Relaxed crystal structures

TbAuO2 (R-3m), relaxed in r2SCAN:
{"group": "R-3m", "cell": {"a": 3.581, "c": 18.087}, "sites": [["Au", "3a", 0, 0, 0], ["Tb", "3b", 0, 0, 0.5], ["O", "6c", 0, 0, 0.1116]]}

TbCuO2 (P63/mmc), relaxed in r2SCAN:
{"group": "P6_3/mmc", "cell": {"a": 3.557, "c": 11.344}, "sites": [["Tb", "2a", 0, 0, 0], ["Cu", "2c", "1/3", "2/3", 0.25], ["O", "4f", "1/3", "2/3", 0.0906]]}
